Relaxed structures: Ta(110) on MgO(001) (rock salt structure)

The metal film is strained to fit the substrate, and the learned potential PET-MAD placed it. DFT then relaxed the substrate's upper half and the film's two nearest planes, with the rest of the film rigid.

The substrate's slab alone (32 Mg and 32 O atoms), relaxed in r2SCAN+rVV10:
64
Lattice="5.9329 5.9329 0 -5.9329 5.9329 0 0 0 27.183" pbc="T T F"
Mg 0 0 5.54
O -1.483 1.483 5.5
O 1.483 1.483 5.5
Mg -2.967 2.966 5.54
Mg 0 2.966 5.54
Mg 2.967 2.966 5.54
O -4.45 4.45 5.5
O -1.483 4.45 5.5
O 1.483 4.45 5.5
O 4.45 4.45 5.5
Mg -2.966 5.933 5.54
Mg 0 5.933 5.54
Mg 2.966 5.933 5.54
O -1.483 7.416 5.5
O 1.483 7.416 5.5
Mg 0 8.899 5.54
O 0 0 7.622
Mg -1.483 1.483 7.622
Mg 1.483 1.483 7.622
O -2.966 2.966 7.622
O 0 2.966 7.622
O 2.966 2.966 7.622
Mg -4.45 4.45 7.622
Mg -1.483 4.45 7.622
Mg 1.483 4.45 7.622
Mg 4.45 4.45 7.622
O -2.966 5.933 7.622
O 0 5.933 7.622
O 2.966 5.933 7.622
Mg -1.483 7.416 7.622
Mg 1.483 7.416 7.622
O 0 8.899 7.622
Mg 0 0 9.72
O -1.483 1.483 9.72
O 1.483 1.483 9.72
Mg -2.966 2.966 9.72
Mg 0 2.966 9.72
Mg 2.966 2.966 9.72
O -4.45 4.45 9.72
O -1.483 4.45 9.72
O 1.483 4.45 9.72
O 4.45 4.45 9.72
Mg -2.966 5.933 9.72
Mg 0 5.933 9.72
Mg 2.966 5.933 9.72
O -1.483 7.416 9.72
O 1.483 7.416 9.72
Mg 0 8.899 9.72
O 0 0 11.841
Mg -1.483 1.483 11.801
Mg 1.483 1.483 11.801
O -2.967 2.966 11.841
O 0 2.966 11.841
O 2.966 2.967 11.841
Mg -4.45 4.45 11.801
Mg -1.483 4.45 11.801
Mg 1.483 4.45 11.801
Mg 4.45 4.45 11.801
O -2.967 5.933 11.841
O 0 5.933 11.841
O 2.966 5.933 11.841
Mg -1.483 7.416 11.801
Mg 1.483 7.416 11.801
O 0 8.899 11.841

The strained film alone (36 Ta atoms), relaxed in r2SCAN+rVV10:
36
Lattice="5.9329 5.9329 0 -5.9329 5.9329 0 0 0 27.183" pbc="T T F"
Ta -0.23 2.182 14.288
Ta -2.207 4.16 14.288
Ta 1.089 4.819 14.288
Ta 4.385 5.478 14.288
Ta -4.185 6.137 14.288
Ta -0.889 6.796 14.288
Ta 2.407 7.456 14.288
Ta -2.867 8.774 14.288
Ta 0.43 9.433 14.288
Ta 1.416 2.509 16.499
Ta -0.561 4.486 16.499
Ta 2.735 5.146 16.499
Ta -2.539 6.464 16.499
Ta 0.757 7.123 16.499
Ta 4.053 7.782 16.499
Ta -1.221 9.101 16.499
Ta 2.076 9.76 16.499
Ta 0.098 11.738 16.499
Ta -0.232 2.177 18.796
Ta -2.21 4.155 18.796
Ta 1.086 4.814 18.796
Ta 4.382 5.473 18.796
Ta -4.188 6.132 18.796
Ta -0.892 6.792 18.796
Ta 2.404 7.451 18.796
Ta -2.869 8.769 18.796
Ta 0.427 9.428 18.796
Ta 1.416 2.507 21.126
Ta -0.562 4.484 21.126
Ta 2.734 5.143 21.126
Ta -2.54 6.462 21.126
Ta 0.756 7.121 21.126
Ta 4.052 7.78 21.126
Ta -1.221 9.099 21.126
Ta 2.075 9.758 21.126
Ta 0.097 11.736 21.126
